Relaxed structures from a DFT study of Sn on Ge's site at the 30° Shockley partial in Ge (Fd-3m)

They can include metastable forms and reference structures, such as a clean host or a free molecule. Learned potentials proposed many of the starting structures, and made any amorphous part.

The defect in the dipole's cell (Ge575Sn), relaxed in r2SCAN:
576
Lattice="21.4749 -19.7064 0.976 20.3655 19.7064 -0.8394 0 0 16.0607" pbc="T T T"
Ge 12.515 9.417 -0.332
Ge 28.771 10.254 -0.284
Ge 17.224 6.144 -0.161
Ge 26.491 6.966 -0.191
Ge 26.47 9.415 -0.2
Ge 14.854 10.233 -0.213
Ge 14.881 12.703 -0.188
Ge 21.94 2.86 -0.051
Ge 17.278 3.685 -0.092
Ge 24.242 3.687 -0.078
Ge 24.187 6.141 -0.136
Ge 19.546 6.958 -0.133
Ge 19.525 9.416 -0.148
Ge 21.845 10.234 -0.146
Ge 21.853 12.693 -0.116
Ge 17.221 13.516 -0.124
Ge 24.168 13.514 -0.145
Ge 24.205 15.971 -0.078
Ge 17.282 15.977 -0.046
Ge 19.622 16.808 -0.023
Ge 19.744 -0.417 0.088
Ge 15.199 0.403 0.074
Ge 22.043 0.404 0.066
Ge 12.934 -0.431 0.153
Ge 12.97 -2.902 0.286
Ge 26.889 -2.867 0.278
Ge 29.325 -6.96 0.435
Ge 10.747 -6.303 0.457
Ge 10.741 -3.897 0.457
Ge 31.68 -3.646 0.51
Ge 8.41 -7.022 0.582
Ge 31.669 -6.128 0.552
Ge 6.142 -2.895 0.7
Ge 34.043 -2.843 0.881
Ge 6.204 -0.41 0.876
Ge 3.948 0.428 0.974
Ge 41.297 -0.426 1.108
Ge 39.013 0.417 1.167
Ge 4.233 2.886 1.202
Ge 34.254 -0.389 1.338
Ge 6.602 3.686 1.282
Ge 6.648 6.152 1.37
Ge 34.561 3.767 1.489
Ge 34.583 6.206 1.534
Ge 8.997 6.935 1.583
Ge 32.255 2.997 1.71
Ge 13.713 6.133 1.75
Ge 29.957 7.011 1.666
Ge 29.943 9.45 1.691
Ge 11.35 10.254 1.652
Ge 9.6 -0.654 1.792
Ge 11.434 2.808 1.754
Ge 13.754 3.668 1.833
Ge 27.659 6.173 1.812
Ge 16.04 6.957 1.83
Ge 16.029 9.421 1.809
Ge 25.312 10.23 1.817
Ge 25.313 12.679 1.843
Ge 18.457 2.861 1.94
Ge 25.412 2.869 1.932
Ge 20.768 3.681 1.945
Ge 27.699 3.725 1.875
Ge 20.712 6.137 1.884
Ge 23.024 6.956 1.873
Ge 23.001 9.411 1.858
Ge 18.358 10.236 1.856
Ge 18.375 12.698 1.887
Ge 20.701 13.518 1.902
Ge 25.527 0.411 2.038
Ge 20.754 15.976 1.976
Ge 23.076 16.807 1.955
Ge 16.285 -0.421 2.135
Ge 23.235 -0.418 2.073
Ge 30.079 -0.395 2.067
Ge 11.748 0.381 2.133
Ge 18.584 0.407 2.093
Ge 18.766 -16.816 2.188
Ge 21.088 -15.986 2.169
Ge 21.138 -13.527 2.245
Ge 21.066 -3.691 2.212
Ge 16.421 -2.877 2.226
Ge 23.378 -2.873 2.219
Ge 16.525 -12.688 2.302
Ge 23.465 -12.709 2.263
Ge 16.524 -10.238 2.33
Ge 23.48 -10.248 2.297
Ge 18.836 -9.42 2.291
Ge 25.809 -9.435 2.347
Ge 18.812 -6.966 2.28
Ge 25.796 -6.971 2.327
Ge 14.173 -6.165 2.345
Ge 21.124 -6.148 2.27
Ge 14.128 -3.712 2.291
Ge 28.08 -3.686 2.331
Ge 28.125 -6.152 2.412
Ge 9.582 -3.011 2.431
Ge 30.401 -2.829 2.415
Ge 32.235 0.642 2.359
Ge 30.493 -10.286 2.516
Ge 11.896 -9.459 2.453
Ge 11.882 -7.021 2.478
Ge 32.849 -6.972 2.589
Ge 7.255 -6.217 2.608
Ge 7.277 -3.778 2.653
Ge 35.194 -6.17 2.786
Ge 7.579 0.374 2.8
Ge 35.241 -3.701 2.871
Ge 37.609 -2.898 2.946
Ge 2.833 -0.426 2.975
Ge 0.55 0.417 3.034
Ge 37.893 -0.438 3.166
Ge 35.635 0.398 3.26
Ge 7.801 2.822 3.271
Ge 35.698 2.884 3.441
Ge 10.177 6.077 3.627
Ge 33.428 7.012 3.561
Ge 10.172 3.581 3.687
Ge 31.096 3.886 3.684
Ge 31.09 6.293 3.686
Ge 12.513 6.931 3.731
Ge 12.518 9.414 3.688
Ge 28.787 10.239 3.729
Ge 26.498 6.98 3.827
Ge 26.474 9.428 3.817
Ge 14.853 10.238 3.806
Ge 14.875 12.71 3.834
Ge 14.949 2.851 3.885
Ge 28.865 2.894 3.869
Ge 17.27 3.678 3.925
Ge 24.248 3.686 3.936
Ge 17.217 6.138 3.856
Ge 24.196 6.143 3.878
Ge 19.539 6.956 3.883
Ge 19.524 9.415 3.865
Ge 21.844 10.236 3.868
Ge 21.86 12.695 3.896
Ge 17.215 13.517 3.899
Ge 24.178 13.517 3.867
Ge 24.226 15.975 3.931
Ge 28.899 0.421 4.032
Ge 21.946 2.863 3.964
Ge 17.27 15.978 3.98
Ge 19.607 16.808 3.999
Ge 19.786 -0.415 4.094
Ge 26.634 -0.414 4.09
Ge 15.072 0.399 4.122
Ge 22.081 0.408 4.075
Ge 22.221 -16.817 4.168
Ge 17.635 -15.981 4.22
Ge 24.561 -15.987 4.193
Ge 17.593 -3.696 4.234
Ge 19.895 -2.87 4.208
Ge 12.765 -0.457 4.232
Ge 17.671 -13.523 4.289
Ge 24.62 -13.526 4.274
Ge 19.986 -12.702 4.262
Ge 26.959 -12.716 4.342
Ge 19.993 -10.244 4.295
Ge 15.367 -9.422 4.347
Ge 22.313 -9.427 4.301
Ge 15.345 -6.973 4.34
Ge 22.292 -6.968 4.288
Ge 17.65 -6.15 4.288
Ge 24.614 -6.155 4.318
Ge 24.558 -3.696 4.252
Ge 12.971 -2.904 4.308
Ge 26.872 -2.863 4.296
Ge 13.067 -10.264 4.428
Ge 26.986 -10.246 4.369
Ge 29.335 -6.951 4.447
Ge 29.326 -9.435 4.493
Ge 10.699 -6.173 4.482
Ge 31.674 -6.1 4.547
Ge 10.683 -3.71 4.49
Ge 31.686 -3.604 4.488
Ge 8.406 -7.02 4.598
Ge 6.186 -2.925 4.705
Ge 6.402 -0.459 4.821
Ge 34.077 -2.857 4.877
Ge 4.102 0.408 4.937
Ge 32.313 0.638 4.926
Ge 34.452 -0.422 5.247
Ge 41.231 -0.426 5.166
Ge 38.946 0.415 5.236
Ge 4.257 2.877 5.204
Ge 6.617 3.678 5.276
Ge 6.658 6.149 5.373
Ge 34.587 3.778 5.47
Ge 34.592 6.215 5.543
Ge 32.291 2.993 5.591
Ge 9.003 6.937 5.593
Ge 29.95 7.022 5.732
Ge 29.941 9.458 5.733
Ge 11.347 10.268 5.662
Ge 11.403 2.79 5.784
Ge 13.703 6.117 5.77
Ge 27.657 6.164 5.826
Ge 16.034 6.948 5.847
Ge 16.029 9.414 5.823
Ge 25.308 10.233 5.834
Ge 30.27 -0.363 5.94
Ge 13.738 3.647 5.854
Ge 27.7 3.71 5.87
Ge 20.712 6.139 5.897
Ge 23.024 6.957 5.883
Ge 22.999 9.411 5.872
Ge 18.359 10.23 5.87
Ge 18.382 12.692 5.898
Ge 25.306 12.68 5.865
Ge 20.707 13.516 5.913
Ge 18.46 2.863 5.952
Ge 25.409 2.869 5.952
Ge 20.769 3.683 5.957
Ge 20.764 15.975 5.983
Ge 23.089 16.809 5.96
Ge 16.319 -0.423 6.1
Ge 23.219 -0.418 6.115
Ge 18.606 0.409 6.076
Ge 25.509 0.413 6.091
Ge 18.756 -16.817 6.211
Ge 21.081 -15.984 6.191
Ge 21.064 -3.691 6.23
Ge 16.425 -2.878 6.233
Ge 23.374 -2.872 6.237
Ge 21.134 -13.524 6.264
Ge 16.532 -12.682 6.311
Ge 23.461 -12.702 6.281
Ge 16.527 -10.233 6.344
Ge 23.482 -10.24 6.312
Ge 18.838 -9.418 6.308
Ge 18.811 -6.964 6.299
Ge 25.807 -6.959 6.341
Ge 21.123 -6.147 6.289
Ge 14.134 -3.715 6.312
Ge 28.103 -3.661 6.338
Ge 11.574 0.355 6.257
Ge 11.896 -9.463 6.44
Ge 25.813 -9.425 6.364
Ge 11.886 -7.027 6.44
Ge 14.178 -6.168 6.353
Ge 28.139 -6.134 6.422
Ge 30.438 -2.802 6.412
Ge 30.495 -10.283 6.529
Ge 32.839 -6.951 6.599
Ge 7.247 -6.222 6.63
Ge 9.549 -2.999 6.581
Ge 7.254 -3.786 6.702
Ge 35.184 -6.16 6.811
Ge 35.227 -3.69 6.904
Ge 2.905 -0.424 6.929
Ge 7.392 0.412 6.925
Ge 37.589 -2.887 6.972
Ge 0.621 0.418 7
Ge 37.753 -0.418 7.23
Ge 9.528 -0.648 7.257
Ge 35.455 0.449 7.342
Ge 7.765 2.845 7.305
Ge 35.66 2.917 7.464
Ge 10.168 6.082 7.646
Ge 33.433 7.015 7.574
Ge 10.154 3.588 7.709
Ge 31.152 3.712 7.675
Ge 31.137 6.172 7.688
Ge 12.507 6.932 7.744
Ge 12.517 9.414 7.695
Ge 28.769 10.257 7.745
Ge 26.487 6.973 7.835
Ge 26.468 9.42 7.828
Ge 14.855 10.233 7.817
Ge 14.883 12.704 7.841
Ge 29.076 0.451 7.949
Ge 14.964 2.851 7.899
Ge 28.866 2.9 7.872
Ge 17.277 3.686 7.939
Ge 24.239 3.689 7.95
Ge 17.224 6.144 7.87
Ge 24.185 6.143 7.893
Ge 19.545 6.959 7.898
Ge 19.526 9.417 7.883
Ge 21.845 10.235 7.885
Ge 21.853 12.694 7.915
Ge 17.222 13.515 7.905
Ge 24.167 13.516 7.887
Ge 21.937 2.861 7.978
Ge 17.284 15.976 7.983
Ge 24.205 15.972 7.954
Ge 19.624 16.808 8.006
Ge 19.737 -0.417 8.117
Ge 26.765 -0.408 8.066
Ge 15.197 0.403 8.105
Ge 22.032 0.405 8.093
Ge 22.238 -16.816 8.174
Ge 17.618 -15.981 8.239
Ge 24.575 -15.989 8.197
Ge 19.887 -2.871 8.225
Ge 12.933 -0.431 8.184
Ge 17.663 -13.522 8.306
Ge 24.627 -13.527 8.281
Ge 19.982 -12.702 8.28
Ge 19.995 -10.243 8.311
Ge 22.315 -9.424 8.317
Ge 22.299 -6.964 8.302
Ge 17.639 -6.149 8.305
Ge 24.623 -6.147 8.332
Ge 17.585 -3.694 8.251
Ge 24.568 -3.687 8.263
Ge 12.97 -2.901 8.316
Ge 26.89 -2.861 8.305
Ge 26.968 -12.723 8.351
Ge 26.989 -10.25 8.381
Ge 13.051 -10.245 8.444
Ge 15.361 -9.427 8.363
Ge 15.334 -6.977 8.358
Ge 29.326 -9.434 8.506
Ge 29.33 -6.949 8.462
Ge 10.747 -6.302 8.488
Ge 10.741 -3.896 8.488
Ge 31.67 -3.593 8.51
Ge 8.409 -7.019 8.612
Ge 31.666 -6.092 8.565
Ge 6.142 -2.895 8.731
Ge 34.044 -2.833 8.909
Ge 6.203 -0.41 8.907
Ge 3.948 0.428 9.004
Ge 41.307 -0.426 9.132
Ge 39.028 0.419 9.187
Ge 4.233 2.886 9.232
Ge 6.603 3.686 9.312
Ge 34.282 -0.383 9.361
Ge 6.648 6.153 9.399
Ge 34.569 3.774 9.516
Ge 34.588 6.212 9.563
Ge 8.997 6.937 9.612
Ge 32.261 3.016 9.725
Ge 29.955 7.018 9.694
Ge 29.942 9.455 9.72
Ge 11.35 10.258 9.671
Ge 9.599 -0.654 9.823
Ge 11.434 2.808 9.785
Ge 13.713 6.133 9.78
Ge 27.66 6.172 9.827
Ge 16.03 9.421 9.84
Ge 25.313 10.23 9.849
Ge 13.754 3.668 9.864
Ge 27.7 3.724 9.878
Ge 20.712 6.137 9.915
Ge 16.04 6.957 9.861
Ge 23.024 6.957 9.903
Ge 23.001 9.411 9.889
Ge 18.358 10.237 9.887
Ge 18.375 12.699 9.918
Ge 25.313 12.679 9.874
Ge 20.701 13.518 9.933
Ge 30.102 -0.384 10.034
Ge 25.532 0.411 10.043
Ge 18.457 2.862 9.971
Ge 25.413 2.869 9.956
Ge 20.768 3.681 9.975
Ge 20.754 15.977 10.007
Ge 23.076 16.808 9.986
Ge 23.238 -0.417 10.087
Ge 18.584 0.408 10.125
Ge 18.77 -16.815 10.216
Ge 21.091 -15.984 10.198
Ge 21.069 -3.69 10.243
Ge 23.381 -2.871 10.249
Ge 16.285 -0.421 10.166
Ge 11.748 0.381 10.164
Ge 21.14 -13.525 10.274
Ge 16.529 -12.683 10.331
Ge 23.467 -12.707 10.293
Ge 23.482 -10.245 10.326
Ge 18.838 -9.417 10.321
Ge 18.814 -6.964 10.309
Ge 21.126 -6.146 10.3
Ge 14.129 -3.711 10.322
Ge 16.421 -2.876 10.257
Ge 32.259 0.659 10.34
Ge 16.527 -10.234 10.359
Ge 25.812 -9.432 10.376
Ge 25.801 -6.967 10.357
Ge 14.173 -6.164 10.375
Ge 28.13 -6.145 10.441
Ge 28.088 -3.678 10.357
Ge 30.407 -2.815 10.445
Ge 30.494 -10.283 10.544
Ge 11.896 -9.458 10.482
Ge 11.882 -7.02 10.508
Ge 9.582 -3.011 10.462
Ge 32.849 -6.966 10.6
Ge 7.255 -6.217 10.64
Ge 7.277 -3.778 10.684
Ge 35.194 -6.167 10.813
Ge 7.578 0.374 10.831
Ge 35.241 -3.698 10.899
Ge 37.612 -2.897 10.974
Ge 2.833 -0.426 11.006
Ge 0.549 0.417 11.065
Ge 37.921 -0.44 11.185
Ge 35.674 0.402 11.275
Ge 7.801 2.822 11.301
Ge 35.704 2.889 11.47
Ge 33.431 7.016 11.59
Ge 10.172 3.582 11.717
Ge 31.099 3.893 11.704
Ge 10.176 6.078 11.657
Ge 31.092 6.298 11.713
Ge 12.516 9.418 11.713
Ge 12.512 6.934 11.759
Ge 26.477 9.421 11.845
Ge 14.852 10.239 11.835
Ge 28.788 10.238 11.761
Ge 14.949 2.852 11.917
Ge 28.858 2.921 11.877
Ge 17.217 6.138 11.887
Ge 24.198 6.141 11.907
Ge 19.54 6.956 11.914
Ge 26.503 6.971 11.852
Ge 19.524 9.415 11.896
Ge 21.844 10.235 11.9
Ge 14.873 12.711 11.862
Ge 21.859 12.694 11.928
Ge 17.213 13.518 11.929
Ge 24.178 13.515 11.899
Ge 28.864 0.465 11.954
Ge 21.948 2.862 11.992
Ge 17.271 3.678 11.956
Ge 24.251 3.685 11.963
Ge 17.268 15.98 12.01
Ge 24.226 15.974 11.963
Ge 19.606 16.808 12.03
Ge 19.793 -0.414 12.122
Ge 26.624 -0.41 12.096
Ge 22.09 0.408 12.098
Ge 22.221 -16.817 12.198
Ge 17.64 -15.977 12.248
Ge 24.56 -15.988 12.224
Ge 19.897 -2.869 12.238
Ge 15.073 0.4 12.154
Ge 17.674 -13.52 12.318
Ge 24.619 -13.527 12.304
Ge 19.989 -12.7 12.292
Ge 19.995 -10.241 12.325
Ge 22.314 -9.425 12.33
Ge 22.293 -6.967 12.317
Ge 24.616 -6.154 12.348
Ge 17.652 -6.148 12.318
Ge 17.595 -3.695 12.264
Ge 24.565 -3.694 12.282
Ge 12.971 -2.904 12.339
Ge 26.883 -2.86 12.325
Ge 12.766 -0.457 12.263
Ge 26.959 -12.717 12.372
Ge 26.985 -10.248 12.398
Ge 15.369 -9.419 12.377
Ge 15.346 -6.97 12.37
Ge 13.069 -10.261 12.458
Ge 29.326 -9.437 12.522
Ge 29.335 -6.953 12.476
Ge 10.7 -6.173 12.513
Ge 10.683 -3.711 12.52
Ge 31.695 -3.629 12.513
Ge 8.406 -7.022 12.629
Ge 31.682 -6.117 12.565
Ge 6.185 -2.925 12.737
Ge 34.08 -2.854 12.906
Ge 6.401 -0.459 12.853
Ge 32.416 0.686 12.872
Ge 4.1 0.407 12.969
Ge 41.23 -0.426 13.199
Ge 4.255 2.876 13.235
Ge 34.504 -0.422 13.258
Ge 38.944 0.414 13.27
Ge 6.616 3.677 13.307
Ge 6.657 6.147 13.404
Ge 34.601 3.797 13.5
Ge 32.31 3.013 13.606
Ge 34.601 6.229 13.573
Ge 9.002 6.936 13.623
Ge 11.347 10.264 13.692
Ge 11.403 2.791 13.815
Ge 13.701 6.121 13.8
Ge 29.953 7.016 13.764
Ge 29.943 9.453 13.765
Ge 13.737 3.65 13.885
Ge 27.701 3.706 13.901
Ge 20.715 6.138 13.927
Ge 27.659 6.16 13.857
Ge 16.033 6.949 13.877
Ge 23.027 6.955 13.914
Ge 16.027 9.415 13.853
Ge 23.001 9.409 13.902
Ge 18.358 10.231 13.901
Ge 25.311 10.226 13.864
Ge 18.38 12.692 13.929
Ge 25.307 12.675 13.895
Ge 20.706 13.516 13.944
Sn 30.297 -0.371 13.994
Ge 18.462 2.862 13.983
Ge 25.409 2.87 13.982
Ge 20.773 3.681 13.987
Ge 20.762 15.975 14.014
Ge 23.087 16.808 13.991
Ge 16.323 -0.422 14.131
Ge 23.226 -0.417 14.141
Ge 18.612 0.408 14.106
Ge 25.516 0.414 14.114
Ge 18.754 -16.817 14.241
Ge 21.079 -15.986 14.222
Ge 21.132 -13.527 14.294
Ge 16.54 -12.674 14.341
Ge 23.458 -12.706 14.312
Ge 23.477 -10.246 14.343
Ge 18.841 -9.414 14.338
Ge 18.813 -6.961 14.329
Ge 21.125 -6.146 14.319
Ge 14.135 -3.715 14.343
Ge 21.066 -3.69 14.26
Ge 16.426 -2.878 14.263
Ge 23.377 -2.872 14.267
Ge 11.574 0.355 14.287
Ge 16.531 -10.227 14.374
Ge 25.807 -9.437 14.394
Ge 25.797 -6.974 14.372
Ge 14.178 -6.168 14.383
Ge 28.094 -3.693 14.375
Ge 11.897 -9.464 14.47
Ge 11.886 -7.027 14.471
Ge 28.126 -6.157 14.453
Ge 30.455 -2.94 14.482
Ge 30.494 -10.285 14.559
Ge 32.839 -6.957 14.629
Ge 9.549 -3 14.611
Ge 7.247 -6.223 14.661
Ge 7.254 -3.787 14.732
Ge 35.183 -6.162 14.841
Ge 35.226 -3.691 14.933
Ge 37.586 -2.887 15.004
Ge 2.901 -0.424 14.963
Ge 0.615 0.417 15.035
Ge 7.392 0.412 14.955
Ge 9.529 -0.648 15.287
Ge 37.746 -0.417 15.266
Ge 7.764 2.845 15.335
Ge 35.445 0.45 15.381
Ge 35.656 2.918 15.496
Ge 33.432 7.012 15.606
Ge 10.154 3.588 15.739
Ge 31.156 3.691 15.709
Ge 10.167 6.082 15.676
Ge 31.139 6.157 15.72
Ge 12.506 6.934 15.776
Ge 14.964 2.851 15.928
Ge 28.853 2.921 15.926
Ge 26.728 -0.412 16.117
Ge 29.003 0.484 16.1
Ge 22.235 -16.818 16.206
Ge 24.573 -15.991 16.228
Ge 17.616 -15.983 16.271
Ge 17.662 -13.523 16.337
Ge 24.625 -13.53 16.312
Ge 19.98 -12.704 16.311
Ge 19.994 -10.244 16.342
Ge 22.314 -9.426 16.347
Ge 22.297 -6.967 16.333
Ge 17.64 -6.149 16.335
Ge 17.586 -3.694 16.281
Ge 24.566 -3.691 16.294
Ge 19.889 -2.872 16.255
Ge 26.966 -12.727 16.382
Ge 26.985 -10.256 16.413
Ge 15.361 -9.428 16.394
Ge 15.334 -6.977 16.389
Ge 24.619 -6.152 16.362
Ge 13.05 -10.246 16.475
Ge 29.323 -9.442 16.538
